Relaxed surfaces of Ca2MgB2O6 (C2/m)

Miller indices refer to the conventional cell with roughly a = 8.8 Å, b = 5.1 Å, c = 6.0 Å, beta = 118.7°. A slab's termination, or an adsorbate's site, needn't be the most stable one. Unless it was free, the lattice is the bulk crystal's, which may come from another functional.

A (11-2) slab (10 B, 10 Ca, 5 Mg and 30 O atoms), relaxed in r2SCAN with the first 15 atoms held:
55
Lattice="5.0243 0 0 -2.5377 8.9725 0 0 0 26.4555" pbc="T T F"
O -0.161 1.454 11.21
O -1.008 5.517 11.382
O 1.194 3.355 12.552
O 0.347 7.418 12.725
Ca 2.779 7.283 12.832
B 2.375 3.769 13.144
O 1.81 0.518 13.246
Mg 0.122 1.734 13.228
O 3.458 2.951 13.209
B 0.355 8.672 13.312
Ca -0.049 5.159 13.623
O 2.383 5.023 13.731
O 4.074 0.114 13.903
O -1.286 6.924 15.073
O 0.405 2.014 15.246
O 0.158 0.166 7.68
O -1.381 5.186 7.817
Ca 2.611 0.261 8.05
B 0.105 1.476 8.137
O 3.953 2.168 8.148
B -0.132 5.626 8.104
O 0.977 4.852 8.208
Mg 2.557 3.611 8.25
O -0.028 6.978 8.514
Ca 2.424 6.967 8.632
O 1.27 2.027 8.695
O 1.079 8.774 10.135
Ca 0.21 3.704 10.231
O 2.786 3.802 10.284
B 4.838 0.204 10.627
O -1.639 8.348 10.627
Mg 0.076 7.127 10.701
B 2.819 5.082 10.823
O 1.749 5.915 10.763
Ca 2.43 1.633 11.177
Ca 2.838 1.835 15.278
B -0.089 7.359 15.633
O 0.981 6.526 15.693
B 0.429 3.264 15.828
O -0.655 4.094 15.828
Mg 2.654 5.314 15.754
O -0.056 8.639 16.171
Ca 2.52 8.737 16.225
O 1.651 3.667 16.321
O 3.997 1.441 17.76
Ca 0.306 5.474 17.824
O 2.759 5.463 17.942
O 1.753 7.589 18.247
Mg 0.173 8.831 18.205
O 1.315 1.3 18.307
B 0.139 1.993 18.319
Ca 2.657 3.207 18.406
B 2.862 6.815 18.351
O -0.913 7.255 18.638
O 0.086 3.302 18.775

A (001) slab (4 B, 4 Ca, 2 Mg and 12 O atoms), relaxed in r2SCAN:
22
Lattice="5.0243 0 0 -2.4801 4.3695 0 0 0 23.502" pbc="T T F"
O 1.094 0.923 7.685
O 2.281 2.962 7.685
Ca -0.242 3.066 7.679
B 2.252 1.614 7.912
O 3.356 0.971 8.424
Mg 5.005 0.011 9.117
O -0.792 3.387 9.909
B 0.299 2.751 10.429
O 0.284 1.389 10.653
O 1.476 3.437 10.653
Ca 2.714 1.345 10.807
Ca 4.913 0.065 12.695
O 2.318 0.022 12.849
O 3.67 2.343 12.849
B -0.178 3.029 13.073
O 0.914 2.393 13.593
Mg 2.621 1.399 14.385
O 4.27 0.439 15.078
B -2.13 4.166 15.59
O 1.507 0.487 15.817
Ca 0.363 2.714 15.823
O 2.865 2.818 15.817
